Relaxed structures: Im-3m K(100) on P42/mnm MgSb2O6(001)

4 cells of K(100) on 5 of MgSb2O6(001), with [010] along [120]; the film is strained by −2.0% and −2.0% in the plane and +3.5% along its normal. The learned potential PET-MAD placed the film on the substrate, for up to three pairs of terminations. DFT then relaxed up to 6 Å on each side of the interface, with the rest of the substrate held and the rest of the film rigid, and the same atoms of each slab alone.

The interface (K20Mg20O120Sb40), relaxed in r2SCAN+rVV10:
200
Lattice="4.6503 9.3006 0 -9.3006 4.6503 0 0 0 43.2" pbc="T T F"
O -5.927 3.37 6.845
O -1.277 3.37 6.845
O -8.02 5.928 6.848
O -3.37 5.928 6.848
O 1.28 5.928 6.848
O -5.927 8.02 6.845
O -1.277 8.02 6.845
O 3.373 8.02 6.845
O -3.37 10.578 6.848
O 1.28 10.578 6.848
Sb 0 0 7.284
Sb -4.65 4.65 7.284
Sb 0 4.65 7.284
Sb -4.65 9.3 7.284
Sb 0 9.3 7.284
Mg -2.326 2.324 8.459
Mg -6.976 6.974 8.459
Mg -2.326 6.974 8.459
Mg 2.325 6.974 8.459
Mg -2.326 11.624 8.459
O -0.915 0.913 8.76
O -3.736 3.735 8.76
O 0.914 3.735 8.76
O -5.565 5.564 8.76
O -0.915 5.564 8.76
O -3.736 8.385 8.76
O 0.914 8.385 8.76
O -5.565 10.214 8.76
O -0.915 10.214 8.76
O -3.736 13.035 8.76
O -6.056 3.246 10.256
O -1.405 3.246 10.256
Sb -9.299 4.649 10.296
Sb -4.649 4.649 10.296
Sb 0.001 4.649 10.296
O -7.896 6.054 10.257
O -3.246 6.054 10.257
O 1.405 6.054 10.257
O -6.056 7.896 10.256
O -1.405 7.896 10.256
O 3.245 7.897 10.256
Sb -4.649 9.299 10.296
Sb 0.001 9.299 10.296
O -3.246 10.704 10.257
O 1.405 10.704 10.257
O -0.921 0.924 11.761
Sb -2.325 2.325 11.755
O -3.727 3.727 11.762
O 0.923 3.727 11.762
O -5.572 5.574 11.761
O -0.921 5.574 11.761
Sb -6.975 6.975 11.755
Sb -2.325 6.975 11.755
Sb 2.326 6.975 11.755
O -3.727 8.378 11.762
O 0.923 8.378 11.762
O -5.572 10.225 11.761
O -0.921 10.225 11.761
Sb -2.325 11.625 11.755
O -3.727 13.028 11.762
Mg 0 0 13.324
O -6.087 3.213 13.324
O -1.437 3.213 13.324
Mg -4.65 4.65 13.324
Mg 0 4.65 13.324
O -7.864 6.087 13.324
O -3.213 6.087 13.324
O 1.437 6.087 13.324
O -6.087 7.864 13.324
O -1.437 7.864 13.324
O 3.213 7.864 13.324
Mg -4.65 9.301 13.324
Mg 0 9.301 13.324
O -3.213 10.737 13.324
O 1.437 10.737 13.324
O -0.921 0.921 14.91
Sb -2.325 2.325 14.875
O -3.729 3.729 14.91
O 0.921 3.729 14.91
O -5.571 5.571 14.91
O -0.921 5.571 14.91
Sb -6.975 6.975 14.875
Sb -2.325 6.975 14.875
Sb 2.325 6.975 14.875
O -3.729 8.38 14.91
O 0.921 8.38 14.91
O -5.571 10.221 14.91
O -0.921 10.221 14.91
Sb -2.325 11.626 14.875
O -3.729 13.03 14.91
Sb 0 0 16.401
O -6.055 3.246 16.366
O -1.404 3.246 16.366
Sb -4.65 4.65 16.401
Sb 0 4.65 16.401
O -7.896 6.055 16.366
O -3.246 6.055 16.366
O 1.404 6.055 16.366
O -6.055 7.896 16.366
O -1.404 7.896 16.366
O 3.246 7.896 16.366
Sb -4.65 9.301 16.401
Sb 0 9.301 16.401
O -3.246 10.705 16.366
O 1.404 10.705 16.366
O -0.888 0.888 17.951
Mg -2.325 2.325 17.951
O -3.762 3.762 17.951
O 0.888 3.762 17.951
O -5.539 5.539 17.951
O -0.888 5.539 17.951
Mg -6.975 6.975 17.951
Mg -2.325 6.975 17.951
Mg 2.325 6.975 17.951
O -3.762 8.412 17.951
O 0.888 8.412 17.951
O -5.539 10.189 17.951
O -0.888 10.189 17.951
Mg -2.325 11.626 17.951
O -3.762 13.063 17.951
Sb 0.002 0.004 19.498
O -6.042 3.256 19.517
Sb -4.649 4.645 19.502
Sb 0.015 4.658 19.513
O -3.252 6.029 19.517
O -1.406 7.895 19.535
O 3.278 7.884 19.547
Sb -4.669 9.301 19.48
Sb 0 9.289 19.49
O -3.22 10.673 19.535
O 1.429 10.694 19.546
O -1.375 3.223 19.567
O -7.902 6.05 19.578
O 1.411 6.067 19.567
O -6.088 7.905 19.552
O -3.788 8.321 20.93
Sb -2.31 2.301 21.033
O -3.707 3.738 21.03
O 0.905 3.73 21.049
O -5.563 5.563 21.037
O -0.943 5.573 21.011
Sb -2.372 6.951 21.004
Sb 2.356 7.001 21.049
O 0.993 8.416 20.988
O -5.575 10.213 21.019
O -0.811 10.286 20.992
Sb -2.268 11.607 20.982
O -3.703 12.986 20.968
O -0.929 0.855 21.068
Sb -6.98 6.981 21.064
O -1.452 8.09 22.308
O -3.164 10.607 22.448
O 1.359 6.097 22.528
Mg -4.611 9.17 22.504
O -6.133 3.205 22.601
O -1.432 3.224 22.607
Mg -4.562 4.74 22.645
O -6.086 7.79 22.623
Mg 0.146 9.257 22.579
Mg -4.514 13.756 22.584
Mg -0.061 4.69 22.65
O -7.964 6.122 22.662
O -3.132 6.288 22.713
O 1.452 10.749 22.671
O 3.193 7.756 22.771
Sb -1.587 7.224 24.045
Sb 2.577 6.191 24.091
Sb -2.532 11.552 24.05
Sb -2.509 2.611 24.158
Sb -7.233 7.108 24.238
O -5.008 10.036 24.213
O -3.943 3.826 24.281
O -0.926 5.478 24.299
O -3.743 13.005 24.28
O 1.636 4.367 24.438
O -0.099 8.45 24.391
O -5.716 6.397 25.093
O 0.742 1.962 25.546
O -2.62 7.697 25.538
K 3.502 9.197 25.566
O 2.275 6.871 25.826
K -3.598 5.431 26.221
K -4.805 8.634 26.298
K -6.925 4.551 26.394
K 0.265 5.051 26.434
K -0.714 9.151 26.758
K 0.455 2.157 28.187
K 2.957 6.919 28.336
K -0.594 5.684 30.882
K -5.244 8.009 30.882
K 1.731 10.335 30.882
K -2.919 12.66 30.882
K 0.579 2.196 33.584
K -4.071 4.521 33.584
K 2.904 6.847 33.584
K -1.746 9.172 33.584
K -0.568 5.688 36.418
K -5.218 8.013 36.418
K 1.757 10.338 36.418
K -2.893 12.663 36.418

The strained slab of Im-3m K(100) alone (K20), relaxed in r2SCAN+rVV10:
20
Lattice="4.6503 9.3006 0 -9.3006 4.6503 0 0 0 25.6" pbc="T T F"
K -0.46 5.634 7.269
K -5.108 7.959 7.264
K 1.864 10.279 7.271
K -2.781 12.606 7.263
K 0.688 2.143 10.095
K -3.966 4.469 10.098
K 3.015 6.789 10.098
K -1.643 9.12 10.101
K -0.488 5.631 12.801
K -5.138 7.956 12.801
K 1.837 10.281 12.801
K -2.813 12.606 12.801
K 0.685 2.143 15.503
K -3.965 4.468 15.503
K 3.01 6.793 15.503
K -1.64 9.118 15.503
K -0.462 5.634 18.337
K -5.112 7.959 18.337
K 1.863 10.284 18.337
K -2.787 12.61 18.337
